Relaxed point defects in YSc2AlO6 (Cmc21)

Each is one defect in a periodic cell, named by the atoms that it adds and removes. Nearby atoms may have rearranged, and its site needn't be the most stable one. Unless it was free, the lattice is the bulk crystal's, which may come from another functional.

One interstitial Cu atom (Al8CuO48Sc16Y8, charge +1), loosely relaxed in r2SCAN:
81
Lattice="-8.3493 0 5.1764 -8.3493 0 -5.1764 0 -10.7445 0" pbc="T T T"
Al -8.176 -3.33 -4.805
O -8.461 -7.556 -3.967
O -8.157 -4.896 -3.988
O -9.595 -2.614 -4.038
O -6.867 -2.496 -3.949
O -9.98 -10.6 -3.797
O -7.131 -10.584 -3.71
Y -8.613 -1.163 -2.658
Y -12.521 -6.513 -2.578
Sc -5.954 -9.507 -2.459
Sc -11.059 -9.645 -2.354
Sc -6.717 -4.487 -2.405
Sc -9.859 -4.326 -2.352
Al -3.845 -2.142 -2.309
Al -8.481 -7.401 -2.219
Al -12.365 -2.005 -2.219
Cu -6.257 -1.773 -1.865
O -5.137 -3.23 -1.765
O -10.951 -2.756 -1.467
O -4.315 -8.63 -1.368
O -12.65 -8.52 -1.358
O -7.163 -8.215 -1.4
O -9.87 -8.126 -1.4
O -8.447 -5.816 -1.423
O -8.156 -3.167 -1.39
O -2.54 -2.872 -1.398
O -13.705 -2.78 -1.394
O -3.953 -0.628 -1.366
O -12.351 -0.454 -1.367
O -2.815 -5.561 -1.17
O -14.015 -5.49 -1.179
O -11.164 -5.469 -1.164
O -9.723 -0.052 -1.189
O -5.647 -5.681 -1.127
O -6.852 -0.176 -1.112
Y -0.058 -9.552 0.002
Y -8.418 -9.512 0.012
Y -12.519 -4.185 0.033
Y -4.108 -4.221 -0.018
Sc -10.797 -1.169 0.131
Sc -2.472 -1.249 0.098
Sc -10.087 -6.564 0.165
Sc -1.697 -6.563 0.184
Sc -15.178 -6.441 0.188
Sc -6.826 -6.375 0.328
Sc -14.055 -1.01 0.27
Al -12.665 -8.713 0.387
Al -4.337 -8.644 0.387
Al -8.189 -3.287 0.371
Sc -5.684 -0.86 0.475
O -9.565 -2.536 1.146
O -12.344 -2.152 1.127
O -11.289 -7.959 1.17
O -14.028 -7.93 1.196
O -2.95 -7.925 1.188
O -5.664 -7.837 1.239
O -8.484 -7.514 1.213
O -8.125 -4.829 1.24
O -6.845 -2.456 1.19
O -4.08 -2.142 1.196
O -12.768 -10.251 1.253
O -4.416 -10.161 1.297
O -9.881 -10.598 1.424
O -13.86 -5.302 1.394
O -11.012 -5.231 1.436
O -2.653 -5.226 1.43
O -5.471 -5.147 1.413
O -7.075 -10.47 1.476
Y -12.504 -6.589 2.592
Y -8.354 -1.177 2.592
Sc -5.914 -9.481 2.825
Sc -9.791 -4.401 2.84
Sc -6.576 -4.113 2.756
Sc -11.031 -9.745 2.856
Al -8.515 -7.42 2.966
O -9.86 -8.23 3.773
O -7.143 -8.14 3.803
O -8.54 -5.881 3.822
O -8.175 -3.194 3.796
O -9.683 -0.167 3.997
O -6.856 -0.117 4.043

One interstitial Cu atom (Al8CuO48Sc16Y8, charge +3), loosely relaxed in r2SCAN:
81
Lattice="-8.3493 0 5.1764 -8.3493 0 -5.1764 0 -10.7445 0" pbc="T T T"
Y -8.364 -9.612 -5.116
Al -8.134 -3.375 -4.812
O -8.468 -7.605 -3.954
O -8.187 -4.925 -3.956
O -9.475 -2.582 -4.033
O -9.955 -10.603 -3.726
O -7.027 -0.294 -3.671
Cu -6.377 -1.653 -2.638
Sc -5.892 -9.554 -2.473
Y -4.132 -6.625 -2.543
Y -12.525 -6.47 -2.527
Sc -11.093 -9.529 -2.395
Sc -6.746 -4.547 -2.366
Sc -9.841 -4.321 -2.358
Al -3.869 -2.107 -2.257
Al -12.277 -1.984 -2.276
Y -8.941 -1.249 -2.35
Al -8.472 -7.428 -2.21
O -5.387 -2.891 -1.669
O -10.761 -2.539 -1.589
O -7.217 -8.418 -1.473
O -4.356 -8.642 -1.371
O -12.691 -8.502 -1.383
O -9.923 -8.003 -1.393
O -8.355 -5.853 -1.393
O -8.138 -3.217 -1.406
O -2.626 -2.927 -1.366
O -13.594 -2.77 -1.417
O -12.403 -0.44 -1.421
O -3.936 -0.59 -1.349
O -6.771 -0.498 -1.277
O -9.846 -10.602 -1.071
O -5.614 -5.613 -1.081
O -2.821 -5.598 -1.132
O -14.051 -5.462 -1.137
O -11.168 -5.328 -1.13
Y -4.114 -4.226 0.002
Sc -13.91 -1.067 -0.035
Y -8.508 -9.381 0.118
Y -12.618 -4.202 0.146
Sc -2.396 -1.269 0.123
Sc -1.696 -6.564 0.238
Sc -15.201 -6.5 0.182
Sc -10.106 -6.481 0.181
Sc -10.873 -0.999 0.269
Al -12.649 -8.743 0.358
Al -4.376 -8.627 0.392
Sc -6.837 -6.286 0.395
Al -8.179 -3.249 0.367
Sc -5.618 -0.948 0.386
O -12.656 -10.332 1.141
O -11.323 -7.904 1.14
O -14.921 -2.782 1.079
O -9.526 -2.377 1.051
O -14.099 -8.121 1.186
O -2.992 -7.906 1.21
O -5.706 -7.814 1.229
O -6.801 -2.474 1.204
O -12.332 -2.177 1.182
O -4.028 -2.158 1.156
O -7.047 -10.494 1.319
O -4.427 -10.162 1.263
O -8.516 -7.443 1.262
O -8.169 -4.776 1.272
O -2.676 -5.194 1.446
O -9.849 -10.504 1.531
O -13.887 -5.441 1.455
O -11.046 -5.189 1.489
O -5.48 -5.129 1.453
Y -8.319 -1.15 2.545
Sc -5.93 -9.458 2.742
Sc -6.571 -4.073 2.763
Sc -9.801 -4.434 2.899
Sc -11.002 -9.751 2.971
Al -8.537 -7.424 3.018
O -7.156 -8.157 3.814
O -8.17 -3.167 3.8
O -9.847 -8.268 3.86
O -8.559 -5.891 3.879
O -9.633 -0.197 4.044
O -6.858 -0.082 4.004

One interstitial Cu atom (Al8CuO48Sc16Y8, charge -1, atomic moments summing to 1.4 μB), relaxed in r2SCAN:
81
Lattice="-8.3493 0 5.1764 -8.3493 0 -5.1764 0 -10.7445 0" pbc="T T T"
Al -8.412 -3.341 -4.869
O -7.078 -2.38 -4.317
O -8.37 -4.911 -4.064
O -8.458 -7.612 -3.99
O -9.704 -2.567 -3.959
O -9.848 -10.569 -3.756
O -7.064 -10.444 -3.725
Cu -6.172 -2.516 -2.767
Y -12.531 -6.553 -2.567
Y -8.427 -1.126 -2.616
Sc -5.747 -9.781 -2.37
Sc -6.968 -4.855 -2.364
Sc -10.972 -9.667 -2.34
Sc -9.967 -4.27 -2.334
Al -8.339 -7.501 -2.235
Al -12.46 -2.042 -2.198
Al -3.959 -1.97 -2.189
O -12.557 -8.553 -1.372
O -4.201 -8.553 -1.371
O -7.032 -8.286 -1.361
O -9.743 -8.237 -1.405
O -8.48 -5.947 -1.353
O -8.291 -3.268 -1.41
O -13.797 -2.853 -1.422
O -11.097 -2.814 -1.381
O -2.669 -2.829 -1.37
O -12.424 -0.47 -1.399
O -3.955 -0.402 -1.389
O -11.142 -5.537 -1.158
O -2.787 -5.532 -1.159
O -5.294 -2.7 -1.186
O -9.738 -0.161 -1.166
O -5.598 -5.646 -1.087
O -13.98 -5.544 -1.13
O -6.909 -0.26 -1.116
Y -8.337 -9.598 -0.006
Y -12.515 -4.209 0.009
Y -4.147 -4.211 0.012
Sc -9.977 -6.538 0.184
Sc -1.628 -6.489 0.218
Sc -10.854 -1.147 0.212
Sc -2.537 -1.1 0.219
Sc -15.119 -6.49 0.324
Sc -6.768 -6.484 0.331
Sc -5.725 -1.082 0.305
Sc -14.018 -0.941 0.28
Al -12.54 -8.699 0.377
Al -4.226 -8.693 0.375
Al -8.246 -3.346 0.353
O -12.543 -10.276 1.165
O -4.261 -10.263 1.19
O -11.176 -7.953 1.189
O -13.878 -7.93 1.199
O -5.577 -7.929 1.235
O -2.883 -7.916 1.201
O -8.392 -7.592 1.217
O -8.228 -4.918 1.166
O -9.601 -2.567 1.158
O -6.913 -2.555 1.209
O -12.343 -2.247 1.23
O -4.098 -2.183 1.235
O -9.783 -10.616 1.444
O -6.961 -10.576 1.446
O -11.038 -5.258 1.417
O -2.733 -5.219 1.446
O -13.855 -5.167 1.458
O -5.54 -5.216 1.453
Y -12.507 -6.583 2.588
Y -8.314 -1.197 2.596
Sc -10.925 -9.678 2.842
Sc -5.824 -9.597 2.803
Sc -9.89 -4.348 2.798
Sc -6.686 -4.262 2.83
Al -8.41 -7.418 2.966
O -8.463 -5.842 3.733
O -8.321 -3.217 3.739
O -9.763 -8.204 3.778
O -7.046 -8.178 3.769
O -9.687 -0.192 4.023
O -6.872 -0.113 4.015
Y -8.357 -9.556 5.145

One interstitial Cu atom (Al8CuO48Sc16Y8, charge -3), loosely relaxed in r2SCAN:
81
Lattice="-8.3493 0 5.1764 -8.3493 0 -5.1764 0 -10.7445 0" pbc="T T T"
Y -8.429 -9.531 -5.103
Al -8.384 -3.342 -4.769
O -8.35 -4.93 -4.025
O -7.007 -2.606 -3.958
O -8.416 -7.541 -3.919
O -9.673 -2.557 -3.879
O -7.102 -10.568 -3.742
O -9.83 -10.515 -3.531
Y -4.197 -6.549 -2.582
Sc -5.942 -9.48 -2.461
Y -8.274 -1.174 -2.54
Sc -6.666 -4.135 -2.404
Sc -9.95 -4.269 -2.317
Al -8.471 -7.385 -2.175
Al -12.584 -2.101 -2.184
Al -4.044 -1.803 -2.247
Sc -11.04 -9.783 -1.983
O -12.795 -0.495 -1.592
O -2.821 -2.88 -1.467
O -5.465 -2.697 -1.501
O -4.256 -8.573 -1.361
O -12.652 -8.395 -1.449
O -8.54 -5.81 -1.399
O -13.946 -2.89 -1.404
O -11.191 -2.816 -1.369
O -9.759 -8.22 -1.344
O -7.072 -8.041 -1.341
O -8.293 -3.197 -1.347
O -14.012 -5.558 -1.163
O -11.184 -5.512 -1.172
O -2.818 -5.533 -1.161
O -5.671 -5.441 -1.16
O -6.82 -0.064 -1.143
O -9.514 -0.379 -1.037
O -3.984 -0.557 -0.901
Y -4.196 -4.11 -0.063
O -11.349 -9.991 0.032
Y -12.571 -4.191 -0.002
Y -8.359 -9.566 0.074
Sc -14.285 -1.153 0.134
Sc -15.153 -6.471 0.239
Sc -10.027 -6.445 0.226
Sc -6.818 -6.423 0.223
Sc -1.644 -6.417 0.222
Al -12.542 -8.673 0.32
Sc -5.675 -0.996 0.262
Al -4.241 -8.648 0.399
Al -8.24 -3.331 0.398
Sc -10.697 -1.185 0.369
Sc -2.562 -1.042 0.486
O -11.331 -7.669 1.142
O -2.915 -7.733 1.085
O -12.57 -2.209 1.072
O -13.956 -7.877 1.189
O -5.622 -7.854 1.167
O -8.43 -7.532 1.237
O -8.252 -4.914 1.162
O -6.909 -2.534 1.194
O -4.184 -10.14 1.327
O -9.571 -2.618 1.298
O -4.155 -2.238 1.261
Cu -12.542 -10.743 1.422
O -6.866 -10.574 1.446
O -13.945 -5.204 1.426
O -5.579 -5.16 1.416
O -11.098 -5.103 1.426
O -2.746 -5.087 1.418
O -9.508 -10.486 1.696
Y -4.194 -6.503 2.527
Y -8.255 -1.189 2.646
Sc -6.784 -4.333 2.815
Sc -9.965 -4.246 2.834
Sc -5.777 -9.635 2.865
Al -8.435 -7.44 2.989
Sc -10.918 -9.883 3.093
O -8.435 -5.831 3.733
O -9.767 -8.196 3.849
O -7.079 -8.154 3.845
O -8.34 -3.198 3.846
O -7.022 -0.075 4.043
O -9.688 -0.306 4.234

One interstitial Cu atom (Al8CuO48Sc16Y8, charge -2, atomic moments summing to 0.7 μB), loosely relaxed in r2SCAN:
81
Lattice="-8.3493 0 5.1764 -8.3493 0 -5.1764 0 -10.7445 0" pbc="T T T"
Y -8.428 -9.532 -5.098
Al -8.383 -3.347 -4.766
O -8.358 -4.927 -4.003
O -6.992 -2.626 -3.96
O -8.386 -7.543 -3.914
O -9.673 -2.544 -3.892
O -7.057 -10.559 -3.747
O -9.825 -10.525 -3.562
Y -4.176 -6.548 -2.565
Y -8.253 -1.178 -2.559
Sc -5.927 -9.481 -2.418
Sc -6.72 -4.211 -2.388
Sc -9.956 -4.251 -2.312
Al -8.464 -7.384 -2.169
Al -12.597 -2.1 -2.203
Al -4.134 -1.87 -2.207
Sc -11.038 -9.765 -2.032
O -12.833 -0.494 -1.623
O -12.646 -8.384 -1.451
O -2.84 -2.864 -1.47
O -5.518 -2.743 -1.473
O -8.51 -5.8 -1.404
O -13.937 -2.895 -1.383
O -11.202 -2.783 -1.355
O -4.243 -8.555 -1.347
O -9.761 -8.213 -1.342
O -7.07 -8.054 -1.331
O -8.314 -3.185 -1.342
O -5.66 -5.473 -1.15
O -13.995 -5.553 -1.149
O -11.172 -5.489 -1.146
O -2.797 -5.523 -1.145
O -9.524 -0.349 -1.082
O -6.834 -0.067 -1.133
O -4.015 -0.561 -0.97
O -11.415 -10.027 -0.013
Y -12.574 -4.187 0.022
Y -4.205 -4.126 -0.048
Y -8.37 -9.556 0.068
Sc -14.302 -1.191 0.098
Sc -15.125 -6.504 0.234
Sc -9.988 -6.405 0.249
Sc -6.799 -6.438 0.242
Sc -1.626 -6.405 0.245
Al -12.456 -8.63 0.308
Sc -10.686 -1.208 0.265
Sc -5.692 -0.985 0.282
Al -4.221 -8.638 0.41
Al -8.242 -3.328 0.403
Sc -2.569 -1.042 0.44
O -2.888 -7.746 1.112
O -12.518 -2.153 1.134
O -13.891 -7.929 1.176
O -5.602 -7.855 1.186
O -11.25 -7.695 1.188
O -8.408 -7.536 1.246
O -8.272 -4.916 1.165
O -6.921 -2.524 1.215
O -4.158 -2.235 1.244
O -4.19 -10.159 1.29
O -9.591 -2.61 1.277
O -13.947 -5.235 1.438
O -5.589 -5.157 1.43
O -11.107 -5.103 1.442
O -2.748 -5.086 1.432
Cu -12.573 -0.024 1.404
O -6.903 -10.554 1.452
O -9.597 -10.549 1.64
Y -4.183 -6.492 2.54
Y -8.287 -1.181 2.641
Sc -6.791 -4.338 2.835
Sc -9.973 -4.233 2.841
Sc -5.789 -9.625 2.858
Al -8.417 -7.427 2.997
Sc -10.909 -9.79 3.061
O -9.759 -8.185 3.843
O -8.408 -5.825 3.75
O -8.35 -3.186 3.848
O -7.069 -8.156 3.854
O -7.037 -0.079 4.042
O -9.719 -0.257 4.194

One interstitial Cu atom (Al8CuO48Sc16Y8, charge +2, atomic moments summing to 1 μB), loosely relaxed in r2SCAN:
81
Lattice="-8.3493 0 5.1764 -8.3493 0 -5.1764 0 -10.7445 0" pbc="T T T"
Y -8.349 -9.629 -5.105
Al -8.116 -3.377 -4.82
O -8.473 -7.603 -3.957
O -8.19 -4.928 -3.958
O -9.465 -2.579 -4.047
O -9.971 -10.604 -3.733
O -7.035 -0.188 -3.684
Cu -6.345 -1.632 -2.585
Sc -5.925 -9.562 -2.467
Y -4.142 -6.631 -2.541
Y -12.52 -6.47 -2.534
Sc -11.088 -9.536 -2.387
Sc -6.724 -4.508 -2.371
Sc -9.84 -4.312 -2.361
Y -8.889 -1.224 -2.378
Al -12.281 -1.972 -2.27
Al -8.477 -7.404 -2.214
Al -3.87 -2.129 -2.247
O -5.33 -2.953 -1.627
O -10.753 -2.526 -1.603
O -7.195 -8.336 -1.464
O -4.351 -8.648 -1.367
O -12.681 -8.495 -1.375
O -9.918 -8.01 -1.403
O -8.385 -5.831 -1.395
O -8.137 -3.205 -1.405
O -2.592 -2.917 -1.368
O -13.591 -2.782 -1.428
O -3.946 -0.599 -1.354
O -12.407 -0.436 -1.4
O -6.848 -0.384 -1.19
O -9.838 -10.609 -1.084
O -5.628 -5.629 -1.089
O -2.829 -5.593 -1.137
O -14.056 -5.472 -1.142
O -11.176 -5.33 -1.133
Y -4.127 -4.22 -0.013
Sc -13.942 -1.072 0.023
Y -8.426 -9.437 0.077
Y -12.627 -4.197 0.142
Sc -2.406 -1.275 0.123
Sc -1.702 -6.566 0.228
Sc -15.202 -6.505 0.189
Sc -10.106 -6.496 0.174
Sc -10.873 -1.004 0.254
Al -12.651 -8.74 0.365
Al -4.375 -8.633 0.393
Sc -6.842 -6.31 0.378
Al -8.185 -3.256 0.364
Sc -5.652 -0.937 0.379
O -14.931 -2.781 1.043
O -11.329 -7.897 1.14
O -9.532 -2.39 1.056
O -12.648 -10.321 1.162
O -14.093 -8.101 1.183
O -2.994 -7.908 1.21
O -5.705 -7.824 1.234
O -8.511 -7.475 1.245
O -6.813 -2.479 1.201
O -12.322 -2.182 1.187
O -4.034 -2.156 1.16
O -4.43 -10.165 1.268
O -8.168 -4.789 1.26
O -7.042 -10.501 1.391
O -2.672 -5.198 1.445
O -5.481 -5.141 1.441
O -9.838 -10.507 1.51
O -13.886 -5.435 1.451
O -11.048 -5.196 1.484
Y -8.331 -1.157 2.56
Sc -5.919 -9.479 2.77
Sc -6.564 -4.078 2.754
Sc -9.802 -4.438 2.891
Sc -11.005 -9.758 2.952
Al -8.542 -7.445 3.005
O -9.866 -8.262 3.843
O -7.162 -8.169 3.817
O -8.17 -3.193 3.783
O -8.566 -5.908 3.864
O -9.643 -0.194 4.042
O -6.86 -0.105 4.008

One interstitial Cu atom (Al16CuO96Sc32Y16, atomic moments summing to 0.8 μB), loosely relaxed in r2SCAN:
161
Lattice="8.3493 0 10.3528 -8.3493 0 10.3528 8.3493 -10.7445 0" pbc="T T T"
O 5.519 -7.942 1.206
O 1.346 -2.558 1.187
Y 4.163 -6.574 2.576
Y -0.003 -1.2 2.588
Sc 5.768 -9.671 2.828
Sc 1.589 -4.311 2.81
O 4.162 -8.571 3.793
O 6.999 -8.231 3.783
O -0.011 -3.205 3.786
O 2.807 -2.862 3.769
O 2.733 -5.574 4.005
O 5.589 -5.575 4.004
O -1.42 -0.188 4.027
O 1.421 -0.191 4.029
Y 8.357 -9.598 5.184
Y 4.163 -4.233 5.152
Sc 1.574 -6.486 5.4
Sc 6.744 -6.493 5.397
Sc -2.581 -1.099 5.408
Sc 2.563 -1.141 5.419
Al 4.16 -8.714 5.545
Al -0.019 -3.352 5.542
O 4.163 -10.291 6.346
O 0.005 -4.926 6.347
O 8.332 -4.93 6.342
O 12.51 -10.431 6.361
O 2.799 -7.941 6.357
O 5.522 -7.942 6.356
O 8.347 -7.593 6.384
O -1.373 -2.568 6.357
O 1.339 -2.582 6.363
O 6.991 -2.588 6.363
O 4.165 -2.266 6.374
O 11.101 -8.117 6.504
O 6.921 -10.599 6.611
O 9.752 -10.643 6.627
O 2.744 -5.234 6.583
O 5.585 -5.235 6.582
Y 4.162 -6.577 7.731
Y -0.02 -1.216 7.764
Sc 2.562 -9.678 7.99
Sc 5.764 -9.679 7.99
Sc 10.902 -9.699 8.033
Sc -1.602 -4.323 8.003
Sc 1.588 -4.301 7.961
Sc 6.74 -4.302 7.961
Al -0.025 -7.464 8.139
Al 8.35 -7.464 8.138
Al -4.184 -2.076 8.15
Al 4.165 -2.064 8.123
O 4.163 -8.583 8.944
O 1.346 -8.226 8.947
O 6.98 -8.227 8.947
O -0.015 -5.881 8.931
O 8.341 -5.881 8.93
O 2.803 -2.845 8.93
O 5.527 -2.846 8.93
O -4.184 -0.498 8.944
O 12.512 -8.591 8.994
O 9.681 -8.241 8.996
O -0.004 -3.213 8.966
O 8.334 -3.214 8.965
O -2.828 -2.863 8.956
O 4.165 -0.506 8.961
O -2.768 -5.588 9.184
O 2.742 -5.562 9.157
O 5.585 -5.563 9.155
O 11.097 -5.587 9.185
O -6.927 -0.192 9.202
O -1.442 -0.191 9.202
O 1.383 -0.213 9.222
O 6.948 -0.215 9.224
Y -4.183 -4.233 10.333
Y 4.165 -4.177 10.268
Y 0.004 -9.594 10.357
Y 8.325 -9.593 10.357
Sc 1.557 -6.47 10.53
Sc 6.771 -6.471 10.528
Sc -1.619 -6.502 10.583
Sc 9.946 -6.5 10.583
Sc -5.781 -1.117 10.59
Sc -2.588 -1.118 10.589
Sc 2.563 -1.109 10.596
Sc 5.767 -1.108 10.597
Al 4.163 -8.737 10.691
Al 12.512 -8.721 10.741
Al -0.014 -3.337 10.719
Al 8.342 -3.336 10.718
O 4.165 -10.29 11.525
O 12.513 -10.298 11.541
O 2.811 -7.922 11.488
O 5.516 -7.92 11.485
O -0.019 -4.918 11.511
O 8.35 -4.918 11.51
O -1.367 -2.56 11.541
O 1.339 -2.558 11.546
O 6.991 -2.557 11.546
O 11.155 -7.942 11.558
O -0.001 -7.585 11.56
O 8.328 -7.584 11.559
O -4.184 -2.222 11.552
O 4.165 -2.218 11.554
O 2.722 -5.176 11.7
O 5.61 -5.175 11.698
O 1.424 -10.598 11.799
O 6.905 -10.598 11.799
O 9.753 -10.595 11.797
O 15.274 -10.595 11.798
O -2.765 -5.23 11.774
O 11.095 -5.229 11.774
Y 4.168 -6.51 12.665
Y -0.018 -1.199 12.94
Sc 1.582 -4.279 13.141
Sc 6.748 -4.281 13.143
Sc 2.573 -9.684 13.192
Sc 5.751 -9.693 13.193
Sc 10.907 -9.67 13.181
Sc -1.609 -4.312 13.164
Al 0.001 -7.449 13.313
Al 8.322 -7.449 13.314
Al -4.183 -2.085 13.306
Al 4.165 -2.06 13.307
O 1.361 -8.218 14.143
O 6.96 -8.219 14.143
O 9.673 -8.231 14.136
O -0.008 -5.869 14.107
O 8.328 -5.868 14.105
O -0.007 -3.206 14.139
O -2.826 -2.863 14.123
O 2.805 -2.833 14.126
O 5.526 -2.832 14.127
O -4.183 -0.503 14.095
O 4.164 -0.487 14.117
O 4.163 -8.606 14.204
O 2.737 -5.54 14.296
O 5.582 -5.537 14.292
O -1.441 -0.193 14.383
O 1.399 -0.188 14.38
Cu 4.144 -6.714 15.143
Y 8.32 -9.598 15.538
Y 4.166 -4.13 15.538
Sc 1.584 -6.513 15.758
Sc 6.717 -6.533 15.752
Sc -2.583 -1.145 15.772
Sc 2.561 -1.098 15.761
Al 0.002 -3.353 15.894
Al 4.167 -8.838 16.008
O 8.323 -7.591 16.737
O 1.354 -2.567 16.711
O 4.164 -2.194 16.748
O 5.58 -8.128 16.868
O 2.709 -5.212 16.948
O 5.622 -5.214 16.949
O 6.923 -10.647 16.981
O 9.755 -10.599 16.964
Y 4.164 -6.598 18.074
Y -0.001 -1.216 18.117
Sc 5.774 -9.701 18.389
Sc 1.585 -4.32 18.357
O 2.809 -2.864 19.309
O 6.996 -8.243 19.352
